Relaxed structures: Fr2LuAgBr6

In Fr2LuAgBr6, a fraction x of the Br atoms was replaced by I. Every composition used one cell of 10 atoms with 6 of these sites, and the atoms and the lattice relaxed.

Fr2LuAgBr6 (Fm-3m), relaxed in r2SCAN+SOC (our DFT code):
{"group": "Fm-3m", "cell": {"a": 11.215}, "sites": [["Ag", "4a", 0, 0, 0], ["Br", "24e", 0, 0, 0.2557], ["Fr", "8c", 0.25, 0.25, 0.25], ["Lu", "4b", 0, 0, 0.5]]}

Fr2LuAgBr6 (Fm-3m), relaxed in OFR2 (VASP):
{"group": "Fm-3m", "cell": {"a": 11.044}, "sites": [["Ag", "4a", 0, 0, 0], ["Br", "24e", 0, 0, 0.2543], ["Fr", "8c", 0.25, 0.25, 0.25], ["Lu", "4b", 0, 0, 0.5]]}

Fr2LuAgI2Br4 (I4/mmm), relaxed in PBEsol (our DFT code):
{"group": "I4/mmm", "cell": {"a": 7.919, "c": 11.597}, "sites": [["Ag", "2a", 0, 0, 0], ["Br", "8h", 0.2419, 0.2419, 0.5], ["Fr", "4d", 0, 0.5, 0.25], ["I", "4e", 0, 0, 0.2447], ["Lu", "2b", 0, 0, 0.5]]}

Fr2LuAgI2Br4 (I4/mmm), relaxed in r2SCAN+SOC (our DFT code):
{"group": "I4/mmm", "cell": {"a": 8.057, "c": 11.78}, "sites": [["Ag", "2a", 0, 0, 0], ["Br", "8h", 0.2397, 0.2397, 0.5], ["Fr", "4d", 0, 0.5, 0.25], ["I", "4e", 0, 0, 0.2458], ["Lu", "2b", 0, 0, 0.5]]}

Fr2LuAgI2Br4 (I4/mmm), relaxed in OFR2 (VASP):
{"group": "I4/mmm", "cell": {"a": 7.92, "c": 11.609}, "sites": [["Ag", "2a", 0, 0, 0], ["Br", "8h", 0.2417, 0.2417, 0.5], ["Fr", "4d", 0, 0.5, 0.25], ["I", "4e", 0, 0, 0.2454], ["Lu", "2b", 0, 0, 0.5]]}

Fr2LuAgI3Br3 (Fmm2), relaxed in PBEsol (our DFT code):
{"group": "Fmm2", "cell": {"a": 11.188, "b": 11.681, "c": 11.492}, "sites": [["Ag", "4a", 0, 0, 0.0055], ["Br", "4a", 0, 0, 0.2563], ["Br", "8d", 0.2412, 0, 0.4984], ["Fr", "8b", 0.25, 0.25, 0.2493], ["I", "4a", 0, 0, 0.7494], ["I", "8c", 0, 0.2467, 0.0008], ["Lu", "4a", 0, 0, 0.4918]]}

Fr2LuAgI3Br3 (Fmm2), relaxed in r2SCAN+SOC (our DFT code):
{"group": "Fmm2", "cell": {"a": 11.373, "b": 11.877, "c": 11.711}, "sites": [["Ag", "4a", 0, 0, 0.9945], ["Br", "4a", 0, 0, 0.7408], ["Br", "8d", 0.2393, 0, 0.5023], ["Fr", "8b", 0.25, 0.25, 0.2505], ["I", "4a", 0, 0, 0.2524], ["I", "8c", 0, 0.2481, 0.9993], ["Lu", "4a", 0, 0, 0.5079]]}

Fr2LuAgI3Br3 (Fmm2), relaxed in OFR2 (VASP):
{"group": "Fmm2", "cell": {"a": 11.178, "b": 11.69, "c": 11.521}, "sites": [["Ag", "4a", 0, 0, 0.0057], ["Br", "4a", 0, 0, 0.2572], ["Br", "8d", 0.2414, 0, 0.4977], ["Fr", "8b", 0.25, 0.25, 0.2496], ["I", "4a", 0, 0, 0.7487], ["I", "8c", 0, 0.2472, 0.001], ["Lu", "4a", 0, 0, 0.4919]]}

Fr2LuAgI5Br (I4mm), relaxed in PBEsol (our DFT code):
{"group": "I4mm", "cell": {"a": 8.333, "c": 11.505}, "sites": [["Ag", "2a", 0, 0, 0.006], ["Br", "2a", 0, 0, 0.2582], ["Fr", "4b", 0, 0.5, 0.249], ["I", "2a", 0, 0, 0.7478], ["I", "8c", 0.2499, 0.2499, 0.9995], ["Lu", "2a", 0, 0, 0.492]]}

Fr2LuAgI5Br (I4mm), relaxed in r2SCAN+SOC (our DFT code):
{"group": "I4mm", "cell": {"a": 8.491, "c": 11.716}, "sites": [["Ag", "2a", 0, 0, 0.0058], ["Br", "2a", 0, 0, 0.2608], ["Fr", "4b", 0, 0.5, 0.2489], ["I", "2a", 0, 0, 0.7462], ["I", "8c", 0.2482, 0.2482, 0.4993], ["Lu", "2a", 0, 0, 0.4923]]}

Fr2LuAgI5Br (I4mm), relaxed in OFR2 (VASP):
{"group": "I4mm", "cell": {"a": 8.348, "c": 11.517}, "sites": [["Ag", "2a", 0, 0, 0.0055], ["Br", "2a", 0, 0, 0.2586], ["Fr", "4b", 0, 0.5, 0.249], ["I", "2a", 0, 0, 0.7474], ["I", "8c", 0.2495, 0.2495, 0.4996], ["Lu", "2a", 0, 0, 0.492]]}

Fr2LuAgI6 (Fm-3m), relaxed in PBEsol (our DFT code):
{"group": "Fm-3m", "cell": {"a": 11.805}, "sites": [["Ag", "4a", 0, 0, 0], ["Fr", "8c", 0.25, 0.25, 0.25], ["I", "24e", 0, 0, 0.251], ["Lu", "4b", 0, 0, 0.5]]}

Fr2LuAgI6 (Fm-3m), relaxed in r2SCAN+SOC (our DFT code):
{"group": "Fm-3m", "cell": {"a": 12.033}, "sites": [["Ag", "4a", 0, 0, 0], ["Fr", "8c", 0.25, 0.25, 0.25], ["I", "24e", 0, 0, 0.2529], ["Lu", "4b", 0, 0, 0.5]]}

Fr2LuAgI6 (Fm-3m), relaxed in OFR2 (VASP):
{"group": "Fm-3m", "cell": {"a": 11.828}, "sites": [["Ag", "4a", 0, 0, 0], ["Fr", "8c", 0.25, 0.25, 0.25], ["I", "24e", 0, 0, 0.2515], ["Lu", "4b", 0, 0, 0.5]]}
